Relaxed crystal structures

AgGaAl4S8 (F-43m), relaxed in r2SCAN:
{"group": "F-43m", "cell": {"a": 10.135}, "sites": [["Ag", "4a", 0, 0, 0], ["Ga", "4c", 0.25, 0.25, 0.25], ["Al", "16e", 0.6321, 0.6321, 0.6321], ["S", "16e", 0.3843, 0.3843, 0.3843], ["S", "16e", 0.8632, 0.8632, 0.8632]]}
